Relaxed structures from a DFT study of gaseous AlHBr2; name: dibromohydridoaluminium

They can include metastable forms and fragments. An ion may have rearranged or come apart. Learned potentials proposed many of the starting structures.

The neutral form of AlHBr2 (1 Al, 2 Br and 1 H atoms, singlet), relaxed in ωB97X-D3(BJ):
4
pbc="F F F"
Al -0.106 -0.105 -0.114
H -0.986 -0.978 -1.063
Br -0.544 0.03 2.071
Br 1.636 1.053 -0.894

The cation of AlHBr2 (1 Al, 2 Br and 1 H atoms, charge +1, doublet), relaxed in ωB97X-D3(BJ):
4
pbc="F F F"
Al -0.452 -0.024 -0.177
H -1.884 -0.1 -0.743
Br 0.751 1.133 1.376
Br 1.584 -1.009 -0.457

The anion of AlHBr2 (1 Al, 2 Br and 1 H atoms, charge -1, doublet), relaxed in ωB97X-D3(BJ):
4
pbc="F F F"
Al -0.464 0.277 -0.299
H -0.775 -1.182 -0.917
Br -0.548 0.08 2.073
Br 1.786 0.825 -0.857
